Relaxed crystal structures

BiSi2O4 (R-3m), relaxed in r2SCAN+rVV10:
{"group": "R-3m", "cell": {"a": 5.215, "c": 36.993}, "sites": [["Bi", "6c", 0, 0, 0.1825], ["Si", "6c", 0, 0, 0.2897], ["Si", "6c", 0, 0, 0.3769], ["O", "6c", 0, 0, 0.3333], ["O", "18h", 0.1668, 0.8332, 0.2749]]}

BiSi2O4 (C2), relaxed in r2SCAN+rVV10:
{"group": "C2", "cell": {"a": 8.544, "b": 4.83, "c": 55.584, "beta": 92.92}, "sites": [["Bi", "4c", 0.174, 0.719, 0.4864], ["Bi", "4c", 0.4421, 0.719, 0.4478], ["Bi", "4c", 0.7878, 0.719, 0.4209], ["Bi", "4c", 0.0597, 0.7191, 0.3812], ["Bi", "4c", 0.3957, 0.7193, 0.355], ["Si", "4c", 0.2398, 0.7359, 0.0162], ["Si", "4c", 0.0175, 0.4288, 0.0484], ["Si", "4c", 0.7955, 0.7368, 0.0805], ["Si", "4c", 0.276, 0.737, 0.113], ["Si", "4c", 0.0552, 0.427, 0.1451], ["Si", "4c", 0.8313, 0.7246, 0.1775], ["Si", "4c", 0.3042, 0.7228, 0.2099], ["Si", "4c", 0.0704, 0.4478, 0.2425], ["Si", "4c", 0.189, 0.2331, 0.2887], ["Si", "4c", 0.0187, 0.7212, 0.2889], ["O", "4c", 0.2094, 0.0444, 0.0059], ["O", "4c", 0.0812, 0.6223, 0.0273], ["O", "4c", 0.8784, 0.2353, 0.0371], ["O", "4c", 0.1563, 0.2348, 0.0597], ["O", "4c", 0.954, 0.6238, 0.0694], ["O", "4c", 0.8249, 0.0458, 0.0907], ["O", "4c", 0.246, 0.0459, 0.1028], ["O", "4c", 0.1171, 0.6271, 0.1243], ["O", "4c", 0.9164, 0.2336, 0.1337], ["O", "4c", 0.1974, 0.2379, 0.1559], ["O", "4c", -0.0091, 0.6115, 0.1667], ["O", "4c", 0.8687, 0.0252, 0.1891], ["O", "4c", 0.2696, 0.0239, 0.1983], ["O", "4c", 0.1475, 0.587, 0.2196], ["O", "4c", 0.9286, 0.2533, 0.2325], ["O", "4c", 0.1875, 0.2578, 0.2594], ["O", "4c", 0.013, 0.6926, 0.2598], ["O", "4c", 0.1601, 0.5342, 0.3002], ["O", "4c", 0.355, 0.1146, 0.2987], ["O", "4c", 0.0473, 0.0381, 0.2963]]}

BiSi2O4 (P1), relaxed in r2SCAN+rVV10:
{"group": "P1", "cell": {"a": 4.751, "b": 4.977, "c": 58.455, "alpha": 91.7, "beta": 89.98, "gamma": 118.68}, "sites": [["Bi", "1a", 0.841, 0.475, 0.9393], ["Bi", "1a", 0.1921, 0.1714, 0.9139], ["Bi", "1a", 0.4503, 0.7131, 0.8813], ["Bi", "1a", 0.8203, 0.4503, 0.8529], ["Bi", "1a", 0.0848, 0.9853, 0.8204], ["Bi", "1a", 0.4525, 0.7209, 0.7921], ["Bi", "1a", 0.717, 0.2505, 0.7593], ["Bi", "1a", 0.0814, 0.9805, 0.7313], ["Bi", "1a", 0.3396, 0.4923, 0.6974], ["Bi", "1a", 0.705, 0.2212, 0.6695], ["Si", "1a", -0.0375, -0.0493, 0.0002], ["Si", "1a", 0.2792, 0.5963, 0.0694], ["Si", "1a", 0.5933, 0.2243, 0.1384], ["Si", "1a", 0.9084, 0.854, 0.2075], ["Si", "1a", 0.2233, 0.4837, 0.2765], ["Si", "1a", 0.538, 0.1134, 0.3456], ["Si", "1a", 0.8527, 0.743, 0.4146], ["Si", "1a", 0.1675, 0.3726, 0.4837], ["Si", "1a", 0.4818, 1.0022, 0.5526], ["Si", "1a", 0.8035, 0.6241, 0.6225], ["Si", "1a", 0.6341, 0.2975, 0.9816], ["Si", "1a", 0.9518, 0.9403, 0.052], ["Si", "1a", 0.2655, 0.5685, 0.121], ["Si", "1a", 0.5807, 0.1982, 0.19], ["Si", "1a", 0.8956, 0.8278, 0.2591], ["Si", "1a", 0.2103, 0.4575, 0.3282], ["Si", "1a", 0.525, 0.0871, 0.3972], ["Si", "1a", 0.8398, 0.7166, 0.4662], ["Si", "1a", 0.154, 0.3462, 0.5353], ["Si", "1a", 0.4704, 0.9682, 0.6043], ["O", "1a", 0.0781, 0.9537, 0.0261], ["O", "1a", 0.3916, 0.5833, 0.0952], ["O", "1a", 0.7067, 0.2127, 0.1642], ["O", "1a", 0.0216, 0.8423, 0.2333], ["O", "1a", 0.3364, 0.4719, 0.3023], ["O", "1a", 0.6512, 0.1015, 0.3714], ["O", "1a", 0.966, 0.7311, 0.4404], ["O", "1a", 0.2809, 0.3607, 0.5094], ["O", "1a", 0.5964, 0.9903, 0.5784], ["O", "1a", 0.9129, 0.6178, 0.6484], ["O", "1a", 0.6684, 0.6181, 0.9926], ["O", "1a", -0.0084, 0.2679, 0.0606], ["O", "1a", 0.3052, 0.8956, 0.1298], ["O", "1a", 0.6204, 0.5254, 0.1988], ["O", "1a", 0.9353, 0.155, 0.2679], ["O", "1a", 0.25, 0.7847, 0.3369], ["O", "1a", 0.5647, 0.4143, 0.406], ["O", "1a", 0.8795, 1.0439, 0.475], ["O", "1a", 0.1938, 0.6735, 0.544], ["O", "1a", 0.511, 0.2935, 0.6139], ["O", "1a", 0.2609, 0.0331, 0.9832], ["O", "1a", 0.5775, 0.6882, 0.0524], ["O", "1a", 0.8912, 0.3158, 0.1214], ["O", "1a", 0.2065, 0.9455, 0.1905], ["O", "1a", 0.5213, 0.5751, 0.2596], ["O", "1a", 0.836, 0.2049, 0.3286], ["O", "1a", 0.1506, 0.8346, 0.3976], ["O", "1a", 0.4654, 0.4641, 0.4667], ["O", "1a", 0.7795, 0.0941, 0.5356], ["O", "1a", 0.0964, 0.7155, 0.6048], ["O", "1a", 0.8475, 0.2057, 0.9981], ["O", "1a", 0.1578, 0.8482, 0.0688], ["O", "1a", 0.4717, 0.476, 0.1378], ["O", "1a", 0.787, 0.1058, 0.2069], ["O", "1a", 0.1018, 0.7354, 0.2759], ["O", "1a", 0.4165, 0.3651, 0.345], ["O", "1a", 0.731, 0.9946, 0.414], ["O", "1a", 0.0458, 0.6241, 0.4831], ["O", "1a", 0.3596, 0.2534, 0.5521], ["O", "1a", 0.6807, 0.8767, 0.6209]]}

BiSi2O4 (R32), relaxed in r2SCAN+rVV10:
{"group": "R32", "cell": {"a": 13.764, "c": 14.181}, "sites": [["Bi", "18f", 0.1233, -0.0062, 0.3926], ["Si", "18f", 0.9994, 0.2214, 0.1116], ["Si", "18f", -0.0014, 0.7759, 0.8884], ["O", "18f", 0.9026, 0.0952, 0.1371], ["O", "18f", 0.1195, 0.24, 0.144], ["O", "9e", 0.3557, 0, 0.5], ["O", "9e", 0.6474, 0, 0.5], ["O", "9d", 0.2425, 0, 0], ["O", "9d", 0.756, 0, 0]]}

BiSi2O4 (P-1), relaxed in r2SCAN+rVV10:
{"group": "P-1", "cell": {"a": 5.217, "b": 9.031, "c": 21.151, "alpha": 85.52, "beta": 85.72, "gamma": 89.99}, "sites": [["Bi", "2i", 0.0721, 0.0151, 0.4301], ["Bi", "2i", 0.0722, 0.5102, 0.4303], ["Bi", "2i", 0.4731, 0.2619, 0.4339], ["Bi", "2i", 0.4681, 0.7628, 0.4263], ["Si", "2i", 0.0726, 0.5673, 0.0893], ["Si", "2i", 0.0725, 0.9, 0.0892], ["Si", "2i", 0.5728, 0.4, 0.0892], ["Si", "2i", 0.5726, 0.0674, 0.0891], ["Si", "2i", 0.0257, 0.5392, 0.2426], ["Si", "2i", 0.0253, 0.8722, 0.2425], ["Si", "2i", 0.5263, 0.3722, 0.2425], ["Si", "2i", 0.5256, 0.0392, 0.2423], ["O", "2i", 0.0485, 0.5541, 0.166], ["O", "2i", 0.0484, 0.8854, 0.1658], ["O", "2i", 0.5492, 0.3851, 0.1658], ["O", "2i", 0.5487, 0.054, 0.1657], ["O", "2i", 1.0359, 0.7383, 0.0635], ["O", "2i", 0.3533, 0.5112, 0.0645], ["O", "2i", 0.8534, 0.4652, 0.0644], ["O", "2i", 0.536, 0.2384, 0.0634], ["O", "2i", 0.8532, 1.0112, 0.0643], ["O", "2i", 0.3531, 0.9652, 0.0644], ["O", "2i", 0.9777, 0.7011, 0.2682], ["O", "2i", 0.2892, 0.4717, 0.2676], ["O", "2i", 0.7889, 0.4304, 0.2678], ["O", "2i", 0.4765, 0.2009, 0.2679], ["O", "2i", 0.788, 0.9715, 0.2676], ["O", "2i", 0.2883, 0.9308, 0.2676]]}

SiO2 (Cmcm), no spin, relaxed in r2SCAN+rVV10:
{"group": "Cmcm", "cell": {"a": 9.04, "b": 5.232, "c": 13.948}, "sites": [["Si", "16h", 0.1662, 0.8501, 0.1345], ["O", "8g", 0.1648, 0.8493, 0.25], ["O", "8f", 0, 0.8088, 0.0954], ["O", "16h", 0.2286, 0.1216, 0.0973]]}

BiSi2O4 (C2), relaxed in r2SCAN+rVV10:
{"group": "C2", "cell": {"a": 8.388, "b": 4.973, "c": 60.35, "beta": 92.96}, "sites": [["Bi", "2b", 0, 0.02, 0.5], ["Bi", "4c", 0.3187, -0.0615, 0.4713], ["Bi", "4c", 0.6378, 0.0306, 0.4406], ["Bi", "4c", 0.9576, -0.034, 0.4139], ["Bi", "4c", 0.2782, 0.0608, 0.3801], ["Bi", "4c", 0.6019, 0.0263, 0.3558], ["Si", "4c", 0.2358, 0.8139, 0.0147], ["Si", "4c", 0.0141, 0.519, 0.0445], ["Si", "4c", 0.7922, 0.8135, 0.0743], ["Si", "4c", 0.2633, 0.8134, 0.1037], ["Si", "4c", 0.0411, 0.5193, 0.1335], ["Si", "4c", 0.8199, 0.8169, 0.1632], ["Si", "4c", 0.2975, 0.8189, 0.1928], ["Si", "4c", 0.0803, 0.5152, 0.2225], ["Si", "4c", 0.8497, 0.7819, 0.2525], ["Si", "4c", 0.9089, 0.0684, 0.2948], ["Si", "4c", 0.7526, 0.5727, 0.2952], ["O", "4c", 0.2055, 0.1072, 0.0039], ["O", "4c", 0.0722, 0.7077, 0.0246], ["O", "4c", 0.8706, 0.3303, 0.0348], ["O", "4c", 0.1577, 0.3305, 0.0541], ["O", "4c", 0.9558, 0.707, 0.0644], ["O", "4c", 0.8229, 0.1065, 0.0852], ["O", "4c", 0.2329, 0.1064, 0.0928], ["O", "4c", 0.0999, 0.7056, 0.1135], ["O", "4c", 0.8973, 0.331, 0.1239], ["O", "4c", 0.1834, 0.3285, 0.1433], ["O", "4c", 0.9833, 0.7111, 0.1532], ["O", "4c", 0.8466, 0.1124, 0.1737], ["O", "4c", 0.2657, 0.113, 0.1822], ["O", "4c", 0.1355, 0.7256, 0.204], ["O", "4c", 0.9419, 0.3252, 0.2116], ["O", "4c", 0.2331, 0.3399, 0.231], ["O", "4c", 1.0147, 0.6672, 0.2438], ["O", "4c", 0.8901, 0.0429, 0.2679], ["O", "4c", 0.7642, 0.5699, 0.2684], ["O", "4c", 0.887, 0.7748, 0.3057], ["O", "4c", 0.7774, 0.2704, 0.3039], ["O", "4c", 0.5822, 0.6857, 0.3018]]}

BiSi2O4 (C2), relaxed in r2SCAN+rVV10:
{"group": "C2", "cell": {"a": 9.004, "b": 5.139, "c": 52.366, "beta": 91.35}, "sites": [["Bi", "4c", 0.542, 0.8499, 0.3628], ["Bi", "4c", 0.8913, 0.85, 0.3846], ["Bi", "4c", 0.1582, 0.8495, 0.4232], ["Bi", "4c", 0.5374, 0.8496, 0.4501], ["Bi", "4c", 0.8083, 0.8495, 0.4862], ["Si", "4c", 0.1695, 0.8517, 0.0308], ["Si", "4c", 0.8389, 0.8517, 0.0308], ["Si", "4c", 0.1792, 0.1602, 0.1022], ["Si", "4c", 0.8487, 0.1602, 0.1022], ["Si", "4c", 0.1877, 0.1601, 0.1637], ["Si", "4c", 0.8571, 0.1601, 0.1637], ["Si", "4c", 0.1976, 0.8518, 0.2351], ["Si", "4c", 0.8667, 0.8519, 0.2351], ["Si", "4c", 0.2062, 0.8512, 0.2967], ["Si", "4c", 0.875, 0.8512, 0.2967], ["O", "4c", 0.163, 0.8497, 0], ["O", "4c", 0.0056, 0.7948, 0.0413], ["O", "4c", 0.226, 0.1324, 0.0407], ["O", "4c", 0.7851, 0.1324, 0.0407], ["O", "4c", 0.0125, 0.217, 0.0917], ["O", "4c", 0.2331, 0.8794, 0.0923], ["O", "4c", 0.7922, 0.8794, 0.0923], ["O", "4c", 0.1812, 0.1622, 0.1329], ["O", "4c", 0.8552, 0.1622, 0.1329], ["O", "4c", 0.0238, 0.217, 0.1742], ["O", "4c", 0.2442, 0.8794, 0.1736], ["O", "4c", 0.8033, 0.8794, 0.1736], ["O", "4c", 0.0307, 0.7948, 0.2247], ["O", "4c", 0.2513, 0.1325, 0.2252], ["O", "4c", 0.8103, 0.1325, 0.2252], ["O", "4c", 0.2003, 0.8501, 0.2659], ["O", "4c", 0.8724, 0.8502, 0.2659], ["O", "4c", 0.0421, 0.7992, 0.3071], ["O", "4c", 0.2657, 0.1283, 0.3068], ["O", "4c", 0.8183, 0.1285, 0.3068]]}

BiSi2O4 (P-1), relaxed in r2SCAN:
{"group": "P-1", "cell": {"a": 5.26, "b": 9.094, "c": 21.874, "alpha": 84.87, "beta": 86.36, "gamma": 90}, "sites": [["Bi", "2i", 0.0712, 0.0158, 0.4323], ["Bi", "2i", 0.0714, 0.5132, 0.4325], ["Bi", "2i", 0.466, 0.2641, 0.4343], ["Bi", "2i", 0.4631, 0.7647, 0.4305], ["Si", "2i", 0.0798, 0.5638, 0.0912], ["Si", "2i", 0.0797, 0.8971, 0.0911], ["Si", "2i", 0.5797, 0.397, 0.0911], ["Si", "2i", 0.5797, 0.0638, 0.091], ["Si", "2i", 0.0403, 0.5318, 0.2395], ["Si", "2i", 0.0403, 0.8653, 0.2394], ["Si", "2i", 0.5405, 0.3652, 0.2394], ["Si", "2i", 0.5404, 0.0318, 0.2393], ["O", "2i", 0.0602, 0.548, 0.1653], ["O", "2i", 0.0601, 0.8811, 0.1652], ["O", "2i", 0.5598, 0.3809, 0.1653], ["O", "2i", 0.5597, 0.0479, 0.1652], ["O", "2i", 0.0604, 0.7357, 0.0666], ["O", "2i", 0.3494, 0.4989, 0.0668], ["O", "2i", 0.8494, 0.4724, 0.0669], ["O", "2i", 0.5604, 0.2357, 0.0665], ["O", "2i", 0.8493, -0.0011, 0.0668], ["O", "2i", 0.3493, 0.9724, 0.0667], ["O", "2i", 1.0193, 0.6933, 0.2641], ["O", "2i", 0.2914, 0.4507, 0.2641], ["O", "2i", 0.7913, 0.4358, 0.264], ["O", "2i", 0.5185, 0.1931, 0.264], ["O", "2i", 0.7913, 0.9508, 0.2639], ["O", "2i", 0.2914, 0.9358, 0.264]]}

BiSi2O4 (C2), relaxed in r2SCAN:
{"group": "C2", "cell": {"a": 8.653, "b": 4.873, "c": 56.586, "beta": 93.09}, "sites": [["Bi", "4c", 0.1762, 0.7198, 0.4866], ["Bi", "4c", 0.4314, 0.7197, 0.448], ["Bi", "4c", 0.7811, 0.7197, 0.4215], ["Bi", "4c", 0.0371, 0.7192, 0.3815], ["Bi", "4c", 0.3753, 0.7193, 0.356], ["Si", "4c", 0.2433, 0.7172, 0.0161], ["Si", "4c", 0.0191, 0.4167, 0.0479], ["Si", "4c", 0.7952, 0.7185, 0.0797], ["Si", "4c", 0.283, 0.7188, 0.1119], ["Si", "4c", 0.0605, 0.4145, 0.1436], ["Si", "4c", 0.8344, 0.7048, 0.1756], ["Si", "4c", 0.3143, 0.7034, 0.2077], ["Si", "4c", 0.0802, 0.4312, 0.24], ["Si", "4c", 0.2099, 0.2114, 0.2854], ["Si", "4c", 0.0393, 0.698, 0.2858], ["O", "4c", 0.2108, 0.0198, 0.0054], ["O", "4c", 0.0889, 0.6081, 0.0277], ["O", "4c", 0.8843, 0.2246, 0.036], ["O", "4c", 0.1535, 0.2243, 0.0598], ["O", "4c", 0.9494, 0.61, 0.0679], ["O", "4c", 0.8267, 0.0218, 0.0902], ["O", "4c", 0.2508, 0.0219, 0.1013], ["O", "4c", 0.1285, 0.6132, 0.1237], ["O", "4c", 0.9259, 0.2233, 0.1315], ["O", "4c", 0.1982, 0.2261, 0.155], ["O", "4c", 0.9903, 0.5967, 0.1643], ["O", "4c", 0.8733, -0.0008, 0.1875], ["O", "4c", 0.2776, -0.0022, 0.1957], ["O", "4c", 0.1614, 0.5747, 0.2183], ["O", "4c", 0.9425, 0.2401, 0.2291], ["O", "4c", 0.194, 0.2406, 0.2567], ["O", "4c", 0.0186, 0.6681, 0.2572], ["O", "4c", 0.0814, 0.4014, 0.297], ["O", "4c", 0.3794, 0.308, 0.2952], ["O", "4c", 0.1814, 0.8991, 0.2929]]}

BiSi2O4 (P2221), relaxed in r2SCAN+rVV10:
{"group": "P222_1", "cell": {"a": 8.919, "b": 20.934, "c": 5.113}, "sites": [["Bi", "4e", 0.1251, 0.0705, 0.4543], ["Bi", "4e", 0.3755, 0.0704, 0.0438], ["Si", "4e", 0.1642, 0.2575, 0.8196], ["Si", "4e", 0.1639, 0.4114, 0.8219], ["Si", "4e", 0.3357, 0.2577, 0.3198], ["Si", "4e", 0.3361, 0.4115, 0.3219], ["O", "2c", 0, 0.5612, 0.25], ["O", "2c", 0, 0.7698, 0.25], ["O", "2d", 0.5, 0.2304, 0.25], ["O", "2d", 0.5, 0.439, 0.25], ["O", "4e", 0.1586, 0.3344, 0.8178], ["O", "4e", 0.2132, 0.435, 0.1099], ["O", "4e", 0.2145, 0.2335, 0.1062], ["O", "4e", 0.2855, 0.2335, 0.606], ["O", "4e", 0.2867, 0.4351, 0.61], ["O", "4e", 0.3415, 0.3346, 0.3178]]}
